Relaxed structures from a DFT study of interstitial H near the interface of HfO2/SiO2 on Si(110)

They can include metastable forms and reference structures, such as a clean host or a free molecule. Learned potentials proposed many of the starting structures, and made any amorphous part.

A periodic cell (H5Hf34O130Si122, charge -1), relaxed in HSE06:
291
Lattice="10.8885 0 0 0 11.549 0 -0.6497 0.8591 35.8661" pbc="T T T"
Si 2.387 5.834 0.147
Si 2.541 9.828 0.216
Si 8.014 5.983 0.309
Si 1.158 7.887 0.316
Si 6.711 7.962 0.27
Si 7.893 10.032 0.338
Si 6.758 3.951 0.374
Si 1.238 0.203 0.538
Si 6.489 0.378 0.517
Si 8.105 2.036 0.515
Si 2.582 2.124 0.47
Si 1.1 3.925 0.539
Si 3.914 5.95 2.07
Si 5.296 7.895 2.184
Si 3.876 9.787 2.207
Si 5.342 4.056 2.285
Si 9.334 5.969 2.293
Si 10.717 7.905 2.289
Si 9.325 9.845 2.267
Si 5.172 0.193 2.396
Si 10.777 0.153 2.442
Si 9.443 2.082 2.414
Si 3.923 2.166 2.382
Si 10.693 4.045 2.45
Si 2.587 5.978 4.108
Si 6.635 0.175 4.235
Si 7.984 2.107 4.25
Si 6.656 4.061 4.23
Si 8.001 5.987 4.219
Si 1.185 7.884 4.21
Si 6.61 7.884 4.163
Si 2.568 9.784 4.191
Si 7.99 9.799 4.208
Si 1.244 0.173 4.304
Si 2.537 2.147 4.272
Si 1.204 4.08 4.309
Si 5.278 0.193 6.142
Si 5.282 4.056 6.135
Si 3.911 5.973 6.089
Si 9.355 5.983 6.142
Si 5.278 7.885 6.101
Si 3.933 9.807 6.122
Si 9.353 9.803 6.143
Si 10.716 0.186 6.158
Si 3.931 2.129 6.157
Si 9.362 2.123 6.173
Si 10.718 4.063 6.219
Si 10.737 7.888 6.151
Si 7.986 5.982 8.045
Si 6.606 7.887 8.037
Si 1.223 11.739 8.027
Si 6.629 0.201 8.06
Si 2.57 2.128 8.073
Si 7.998 2.128 8.102
Si 1.207 4.048 8.138
Si 6.633 4.049 8.06
Si 2.577 5.962 8.062
Si 1.227 7.901 8.062
Si 2.582 9.82 8.06
Si 7.972 9.806 8.066
Si 9.416 5.999 9.901
Si 10.699 11.728 9.867
Si 3.886 2.137 10.024
Si 9.405 2.123 10.009
Si 5.303 4.028 10.001
Si 3.91 5.934 10.031
Si -0.137 7.921 9.97
Si 5.242 7.888 9.96
Si 3.903 9.827 10.028
Si 9.35 9.817 9.977
Si 5.262 11.753 9.97
Si -0.16 4.073 10.071
Si 6.862 4.022 11.787
Si 8.083 6.005 11.783
Si 6.699 7.884 11.789
Si 1.117 11.734 11.757
Si 6.666 11.769 11.838
Si 2.365 2.171 11.856
Si 1.233 7.875 11.887
Si 8.031 9.826 11.94
Si 8.109 2.052 11.973
Si 2.541 5.949 11.988
Si 2.518 9.847 11.968
Si 1.026 4.075 12.13
Si 5.377 4.114 13.504
Si 5.159 0.438 13.593
Si 3.848 2.352 13.591
Si 5.398 8.023 13.704
Si 4.101 9.93 13.74
Si -0.137 11.703 13.707
Si 4.081 6.02 13.789
Si 9.266 6.003 13.787
Si -0.094 7.793 13.798
Si 9.465 9.691 13.862
Si 9.219 1.895 14.109
Si 10.415 3.998 14.137
O 1.234 11.832 14.662
H 5.902 0.659 14.833
H 8.267 6.208 14.872
O 6.345 8.367 14.996
O 3.313 2.796 15.114
O 5.649 3.973 15.164
O 0.808 7.814 15.199
O 3.521 5.482 15.269
O 8.728 9.343 15.296
O 8.25 1.484 15.395
O 3.859 9.724 15.361
O 0.175 4.249 15.65
Si 4.133 4.046 15.833
Si 7.261 9.251 15.997
O 6.859 10.825 16.149
Si 1.264 11.537 16.242
O 0.432 10.16 16.402
Si 0.923 8.627 16.585
Si 7.653 0.61 16.658
Si 3.454 9.907 16.896
O 2.707 11.346 16.923
O 0.552 1.186 16.983
Si -0.234 4.502 17.187
O 2.43 8.674 17.164
O 9.287 5.366 17.341
O 4.097 3.945 17.412
O 7.173 8.527 17.412
O 6.605 1.48 17.553
O 8.846 11.671 17.63
O -0.016 8.031 17.718
O 10.367 3.143 18
O 0.924 5.275 17.991
O 4.529 9.917 18.095
Si 0.513 1.973 18.372
Si 8.613 5.803 18.727
O 7.026 5.967 18.726
O 1.957 2.404 18.962
Si 6.58 1.895 19.134
O 8.996 7.374 19.151
Hf 3.7 3.792 19.342
Hf 6.888 8.021 19.306
Si 10.507 8.004 19.274
O 7.309 3.288 19.361
Hf 9.199 11.161 19.496
O -0.032 1.038 19.611
Si 1.176 5.484 19.6
O 2.76 5.527 19.744
O 4.788 7.932 19.713
Si 4.279 9.514 19.671
O 5.062 2.108 19.763
O 7.817 9.71 19.893
O 7.37 0.721 19.978
O 0.559 6.941 20.027
O 10.445 9.447 19.999
O 9.008 5.052 20.101
O 2.796 9.833 20.159
O 0.515 4.31 20.486
O 5.017 4.908 20.535
O 5.363 10.164 20.668
Hf 7.002 4.686 20.766
Hf 1.618 1.549 21.058
O 3.017 3.016 21.102
O 6.76 6.867 21.108
Hf 4.619 6.751 21.532
O 9.131 11.34 21.521
Hf 6.986 10.907 21.616
O 3.164 0.548 21.782
Hf 4.604 2.178 21.962
Hf 10.065 4.705 21.965
O 0.74 11.266 22.001
O 6.39 3.137 22.079
O 3.209 8.052 22.136
Hf 2.466 10.063 22.145
O 9.53 7.49 22.156
Hf 9.998 9.467 22.272
O 8.063 5.11 22.513
O 7.83 9.382 22.609
O 5.606 12.065 22.583
O 0.993 2.229 22.797
O 9.418 2.939 22.793
O 3.465 5.633 22.822
O 0.578 5.583 22.92
O 0.967 8.784 22.901
Hf 10.141 0.924 23.223
Hf 7.874 7.198 23.153
O 5.715 7.389 23.227
Hf 1.801 6.996 23.467
O 8.14 0.897 23.708
O 3.758 2.917 23.721
Hf 7.54 2.911 23.796
O 3.689 10.072 23.787
O 9.936 10.552 23.955
O 6.002 4.572 24.518
O 6.154 10.175 24.52
Hf 4.86 11.734 24.513
Hf 4.042 4.854 24.56
Hf 4.806 8.536 24.596
Hf 1.877 2.361 24.729
O 6.037 1.834 24.819
O 8.573 6.048 24.802
O 8.639 8.451 24.824
O 3.328 7.12 24.884
O 0.15 1.273 24.992
Hf 8.15 10.428 25.089
O 3.054 0.809 25.22
O 2.093 4.327 25.257
O 0.644 6.769 25.328
O 7.921 3.332 25.75
O 5.924 6.981 25.981
Hf 7.183 5.317 26.106
Hf 9.746 7.3 26.061
O 8.937 11.79 26.291
H -0.217 9.088 26.377
O 4.566 9.194 26.546
O 5.154 11.743 26.566
O 3.905 5.374 26.662
Hf 6.403 2.215 26.774
Hf 1.711 5.695 26.829
O 1.602 2.064 26.857
O 7.403 9.806 26.907
Hf -0.152 12.017 26.967
O 4.392 2.498 27.26
O 1.701 10.829 27.301
Hf 3.191 0.746 27.383
O 8.546 6.206 27.392
Hf 4.505 7.317 27.404
O 6.263 4.114 27.521
O 0.105 4.616 27.543
O 2.477 7.532 27.555
Hf 5.816 10.232 27.843
O -0.076 7.253 27.961
Hf 1.054 8.988 28.105
O 6.811 1.148 28.406
O -0.489 1.73 28.385
Hf 4.37 4.168 28.411
O 2.42 4.528 28.462
O 10.369 10.438 28.477
Hf 0.992 2.998 28.634
O 5.418 8.509 28.863
Hf 9.769 5.638 28.965
O 4.917 6.053 28.992
O 4.243 11.373 28.969
O 2.564 1.766 29.25
O 8.239 4.562 29.687
O 8.065 11.111 29.85
Si 7.286 0.977 29.944
Si 9.588 10.575 29.886
O 1.671 8.902 29.974
O 0.178 4.269 30.119
O 4.636 3.248 30.308
O 9.444 9.091 30.413
Hf 4.052 1.071 30.523
O 8.271 2.114 30.494
Hf 5.375 7.238 30.564
O 9.693 6.637 30.689
O 5.982 0.844 30.871
O -0.404 11.482 30.871
Si 8.145 3.651 30.998
O 7.233 7.635 30.969
Si 8.805 7.861 31.211
O 3.938 8.349 31.27
Si 2.341 8.455 31.376
O 4.906 5.581 31.646
O 0.458 2.281 31.698
Si 0.031 3.849 31.685
Si 5.19 4.018 31.677
O 6.777 3.796 31.836
O 1.758 7.018 31.874
Si -0.198 0.866 32.149
O 9.354 3.961 32.06
O 3.267 11.755 32.108
O 1.975 9.48 32.572
O 1.046 4.649 32.656
O 4.414 3.15 32.831
O 8.931 8.267 32.78
O 9.283 1.077 32.923
Si 1.265 6.185 33.146
Si 2.27 10.968 33.1
O 0.851 11.734 33.157
O -0.182 6.618 33.696
Si 9.558 7.65 34.1
Si 4.353 3.081 34.445
O 2.258 6.391 34.444
Si 8.954 1.141 34.492
O 2.748 10.842 34.667
O 8.133 2.479 34.917
O 2.815 3.08 34.944
O 8.427 6.845 34.928
H 5.162 8.784 34.946
O 8.17 11.325 34.904
O 5.03 1.709 35.006
O 5.111 4.42 34.981
O 10.222 8.815 35.014
O -0.529 1.257 35.243
H -0.505 4.598 35.28

A periodic cell (H4Hf34O130Si122), relaxed in r2SCAN:
290
Lattice="10.8885 0 0 0 11.549 0 -0.6497 0.8591 35.8661" pbc="T T T"
Si 2.364 5.857 0.164
Si 2.521 9.87 0.227
Si 6.732 3.977 0.335
Si 7.999 6.009 0.262
Si 1.143 7.918 0.277
Si 6.697 7.99 0.253
Si 7.888 10.055 0.349
Si 6.477 0.392 0.52
Si 8.074 2.072 0.546
Si 2.583 2.151 0.462
Si 1.08 3.942 0.535
Si 1.234 0.24 0.573
Si 3.898 5.978 2.074
Si 5.287 7.918 2.176
Si 3.865 9.806 2.208
Si 5.331 4.086 2.265
Si 9.313 5.989 2.262
Si 10.701 7.926 2.26
Si 9.307 9.864 2.277
Si 5.156 0.216 2.394
Si 9.412 2.112 2.438
Si 3.916 2.196 2.375
Si 10.672 4.066 2.446
Si 10.744 0.184 2.451
Si 2.569 6.001 4.112
Si 6.614 0.195 4.243
Si 6.638 4.087 4.223
Si 7.99 6.008 4.206
Si 1.164 7.904 4.195
Si 6.595 7.903 4.16
Si 2.547 9.805 4.19
Si 7.972 9.819 4.218
Si 1.227 0.198 4.304
Si 7.958 2.13 4.271
Si 2.523 2.171 4.266
Si 1.186 4.102 4.305
Si 5.264 4.077 6.135
Si 3.891 5.993 6.095
Si 9.34 6.001 6.14
Si 5.26 7.904 6.098
Si 10.721 7.907 6.145
Si 3.911 9.824 6.127
Si 5.256 0.21 6.154
Si 10.703 0.205 6.164
Si 3.913 2.149 6.159
Si 9.345 2.142 6.186
Si 10.703 4.081 6.221
Si 9.338 9.824 6.151
Si 1.206 0.207 8.037
Si 7.97 5.998 8.048
Si 6.59 7.904 8.033
Si 6.609 0.217 8.078
Si 2.554 2.144 8.082
Si 7.979 2.143 8.113
Si 1.189 4.063 8.145
Si 6.617 4.066 8.066
Si 2.558 5.978 8.072
Si 1.206 7.917 8.064
Si 2.565 9.835 8.072
Si 7.955 9.823 8.075
Si 9.392 6.009 9.917
Si 10.678 11.742 9.879
Si 9.383 2.136 10.022
Si 3.874 2.152 10.036
Si 5.291 4.042 10.015
Si 3.898 5.946 10.038
Si -0.16 7.933 9.975
Si 5.229 7.9 9.957
Si 3.892 9.841 10.043
Si 9.329 9.832 9.991
Si 5.25 11.768 10.001
Si -0.181 4.085 10.079
Si 6.833 4.034 11.825
Si 8.067 6.01 11.812
Si 6.683 7.892 11.786
Si 1.108 11.746 11.762
Si 2.352 2.184 11.869
Si 1.223 7.883 11.884
Si 6.644 11.785 11.889
Si 8.094 2.071 11.993
Si 2.527 5.956 11.995
Si 8.012 9.84 11.962
Si 2.504 9.856 11.987
Si 1.011 4.086 12.138
Si 5.122 0.445 13.649
Si 3.807 2.354 13.63
Si 5.349 4.109 13.552
Si 5.366 8.016 13.686
Si -0.13 11.725 13.72
Si 4.048 6.021 13.812
Si 9.26 6.013 13.819
Si -0.096 7.799 13.792
Si 4.073 9.925 13.778
Si 9.475 9.705 13.862
Si 9.221 1.912 14.118
Si 10.431 4.013 14.167
O 1.249 11.872 14.678
H 5.826 0.706 14.908
H 8.269 6.229 14.912
O 6.357 8.341 14.956
O 3.259 2.803 15.159
O 5.606 3.976 15.225
O 0.815 7.825 15.197
O 3.477 5.499 15.304
O 8.753 9.337 15.312
O 8.22 1.479 15.382
O 3.833 9.681 15.406
O 0.247 4.263 15.67
Si 4.079 4.06 15.868
Si 7.266 9.22 15.954
O 6.84 10.781 16.138
Si 1.26 11.561 16.254
O 0.413 10.189 16.394
Si 7.604 0.594 16.618
Si 0.88 8.649 16.577
Si 3.417 9.891 16.934
O 0.521 1.194 17.007
O 2.695 11.348 16.961
Si -0.129 4.537 17.209
O 2.364 8.68 17.226
O 9.407 5.427 17.374
O 7.16 8.459 17.36
O 6.514 1.436 17.499
O 4.022 3.971 17.46
O 8.789 11.703 17.637
O -0.131 8.072 17.671
O 10.406 3.2 18.044
O 1.071 5.289 18.003
O 4.5 9.87 18.14
Si 0.469 1.961 18.405
Si 8.631 5.773 18.728
O 7.038 5.89 18.658
O 1.921 2.362 19.021
Si 6.5 1.829 19.077
O 8.955 7.351 19.198
Hf 6.836 7.938 19.207
Si 10.445 8.04 19.233
O 7.279 3.202 19.314
Hf 3.617 3.788 19.375
Hf 9.077 11.175 19.499
O -0.105 1.028 19.639
Si 1.243 5.601 19.611
O 4.98 2.086 19.7
Si 4.207 9.439 19.701
O 4.784 7.879 19.751
O 7.668 9.682 19.812
O 2.821 5.625 19.887
O 7.216 0.642 19.966
O 0.581 7.045 19.97
O 10.33 9.465 19.996
O 8.987 5.013 20.112
O 2.702 9.697 20.167
O 0.556 4.428 20.475
O 5.005 4.799 20.554
Hf 6.999 4.569 20.73
O 5.201 10.137 20.774
Hf 1.607 1.479 21.057
O 6.723 6.698 21.056
O 2.981 2.98 21.164
O 8.995 11.352 21.533
Hf 4.542 6.649 21.559
Hf 6.906 10.725 21.621
O 3.18 12.001 21.621
Hf 4.622 2.035 21.84
O 6.389 3.079 22.043
Hf 10.159 4.835 21.961
O 0.694 11.171 22.011
O 9.624 7.317 22.14
O 3.188 7.996 22.184
Hf 10.023 9.39 22.226
Hf 2.507 9.998 22.169
O 7.865 9.104 22.382
O 8.103 5.037 22.594
O 5.726 12.074 22.626
O 9.507 2.941 22.65
O 1.039 2.068 22.871
Hf 7.775 7.124 22.881
O 0.711 5.56 22.974
O 0.955 8.79 23.008
O 3.559 5.595 23.1
O 5.681 7.485 23.113
Hf 10.109 0.907 23.166
O 3.804 2.568 23.697
Hf 7.641 3.114 23.705
Hf 1.814 7.036 23.687
O 3.877 10.222 23.688
O 9.573 10.489 23.816
O 8.255 1.106 23.997
O 6.123 4.777 24.344
O 6.44 10.236 24.379
Hf 4.158 4.439 24.549
Hf 4.9 8.658 24.53
Hf 5.131 11.879 24.597
Hf 1.902 2.072 24.78
O 6.087 2.155 24.851
O 8.368 7.074 24.883
O 0.14 0.961 24.995
O 3.337 7.586 25.056
O 2.106 4.011 25.241
Hf 8.223 10.873 25.342
O 3.265 0.645 25.412
O 0.812 6.717 25.41
O 8.193 3.661 25.585
Hf 7.177 5.5 26.008
O 5.883 7.108 25.95
O 9.936 9.873 26.149
O 3.881 5.34 26.44
O 6.153 11.731 26.439
Hf 9.114 8.069 26.54
O 4.654 9.419 26.538
O 8.69 0.816 26.612
Hf 6.979 2.206 26.702
Hf 1.689 5.508 26.702
O 1.498 1.878 26.901
O 7.582 9.381 26.886
Hf -0.167 11.905 27.056
O 4.415 2.304 27.218
O 6.27 4.17 27.192
Hf 4.361 7.334 27.247
O 1.684 10.734 27.411
Hf 3.148 0.719 27.497
O 8.363 6.325 27.485
O 0.096 4.651 27.626
O 2.345 7.391 27.686
Hf 5.934 10.134 27.862
O -0.392 7.614 27.974
Hf 4.488 4.01 28.261
O 2.52 4.255 28.3
Hf 1.092 8.961 28.26
O -0.441 1.631 28.521
O 10.34 10.394 28.597
O 6.707 1.958 28.652
Hf 0.98 2.955 28.764
O 4.85 6.004 28.787
O 5.41 8.447 28.782
Hf 9.719 5.709 28.929
O 4.469 11.374 28.863
O 2.524 1.603 29.318
O 7.911 11.346 29.377
O 8.288 4.548 29.668
Si 9.32 10.603 29.823
Si 7.255 1.201 29.943
O 0.217 4.352 30.139
O 1.634 8.931 30.102
O 4.604 3.17 30.248
O 8.756 9.187 30.278
Hf 5.285 7.105 30.449
Hf 4.131 1.04 30.536
O 9.699 6.805 30.584
O 8.352 2.126 30.668
O 6.045 0.827 30.939
Si 8.158 3.701 31.033
O 10.124 11.402 30.951
O 7.12 7.319 31.052
Si 8.635 7.853 31.175
O 3.955 8.317 31.207
O 4.711 5.504 31.524
Si 2.375 8.418 31.458
O 0.355 2.265 31.553
Si 5.122 3.973 31.615
Si 0.023 3.869 31.687
O 6.73 3.873 31.764
O 1.793 6.968 31.886
Si -0.313 0.868 32.102
O 9.356 4.079 32.082
O 3.291 11.716 32.073
O 1.059 4.597 32.692
O 8.92 8.317 32.702
O 2.058 9.433 32.671
O 4.404 3.082 32.787
O 9.258 1.18 32.971
O 0.821 11.708 32.994
Si 2.258 10.982 33.088
Si 1.255 6.152 33.161
O -0.218 6.619 33.604
Si 9.546 7.678 34.032
Si 4.345 3.063 34.417
Si 8.967 1.19 34.542
O 2.231 6.385 34.458
O 2.699 10.969 34.662
O 2.805 3.077 34.917
O 5.109 4.415 34.917
O 8.403 6.892 34.863
H 5.139 8.831 34.932
O 10.239 8.837 34.934
O 8.193 11.362 34.933
O 5.031 1.699 34.984
O 8.152 2.528 34.967
O -0.476 1.278 35.217
H -0.516 4.629 35.263
